Relaxed crystal structures

CuH4BO4Cl (P4/n), relaxed in r2SCAN+rVV10:
{"group": "P4/n", "origin": 2, "cell": {"a": 6.12, "c": 5.551}, "sites": [["Cu", "2c", 0.25, 0.25, 0.1307], ["H", "8g", 0.0643, 0.5942, 0.2501], ["B", "2a", 0.25, 0.75, 0], ["O", "8g", 0.0633, 0.8059, 0.8463], ["Cl", "2c", 0.25, 0.25, 0.6409]]}

NaH4BO4 (Pba2), relaxed in r2SCAN+rVV10:
{"group": "Pba2", "cell": {"a": 5.251, "b": 7.312, "c": 4.129}, "sites": [["Na", "2b", 0.5, 0, 0.458], ["B", "2a", 0, 0, -0.0115], ["O", "4c", 0.8478, 0.1236, 0.1999], ["O", "4c", 0.1687, 0.108, 0.7797], ["H", "4c", 0.9488, 0.1463, 0.3938], ["H", "4c", 0.2397, 0.205, 0.9165]]}

AgH4BO4 (Pba2), relaxed in r2SCAN+rVV10:
{"group": "Pba2", "cell": {"a": 5.381, "b": 7.392, "c": 4.07}, "sites": [["Ag", "2b", 0.5, 0, 0.458], ["B", "2a", 0, 0, -0.0238], ["O", "4c", 0.8458, 0.1202, 0.1869], ["O", "4c", 0.1575, 0.1129, 0.7666], ["H", "4c", 0.9451, 0.1543, 0.3779], ["H", "4c", 0.2287, 0.2085, 0.9048]]}

NaH4BO4 (C2), relaxed in r2SCAN+rVV10:
{"group": "C2", "cell": {"a": 8.145, "b": 4.308, "c": 5.733, "beta": 130.9}, "sites": [["Na", "2b", 0, 0.47, 0.5], ["B", "2a", 0, -0.0007, 0], ["O", "4c", 0.136, 0.1915, 0.2815], ["O", "4c", 0.1322, 0.7893, 0.9759], ["H", "4c", 0.1506, 0.4047, 0.2452], ["H", "4c", 0.2125, 0.9249, 0.9457]]}

AgH4BO4 (C2), relaxed in r2SCAN+rVV10:
{"group": "C2", "cell": {"a": 8.519, "b": 4.167, "c": 5.719, "beta": 128.03}, "sites": [["Ag", "2b", 0, 0.47, 0.5], ["B", "2a", 0, 0.0337, 0], ["O", "4c", 0.1288, 0.2322, 0.2698], ["O", "4c", 0.1203, 0.8196, 0.9603], ["H", "4c", 0.1533, 0.4441, 0.2292], ["H", "4c", 0.2066, 0.9595, 0.9485]]}

NaH4BO4 (C2), relaxed in r2SCAN:
{"group": "C2", "cell": {"a": 8.179, "b": 4.337, "c": 5.816, "beta": 130.78}, "sites": [["Na", "2b", 0, 0.47, 0.5], ["B", "2a", 0, 0.0005, 0], ["O", "4c", 0.1341, 0.1922, 0.2771], ["O", "4c", 0.1327, 0.7922, 0.9784], ["H", "4c", 0.148, 0.4032, 0.2395], ["H", "4c", 0.2128, 0.9262, 0.9488]]}

NaH4BO4 (P21), relaxed in r2SCAN+rVV10:
{"group": "P2_1", "cell": {"a": 6.003, "b": 4.725, "c": 5.821, "beta": 97.41}, "sites": [["Na", "2a", 0.1775, 0, 0.1784], ["H", "2a", -0.0278, 0.8503, 0.5039], ["H", "2a", 0.2492, 0.5935, 0.8699], ["H", "2a", 0.4632, 0.4738, 0.5385], ["H", "2a", 0.5048, 0.4201, 0.0983], ["B", "2a", 0.2871, 0.2054, 0.7263], ["O", "2a", 0.1018, 1.168, 0.5379], ["O", "2a", 0.2153, 0.397, 0.9097], ["O", "2a", 0.3379, 0.9288, 0.8344], ["O", "2a", 0.4914, 0.3106, 0.6411]]}
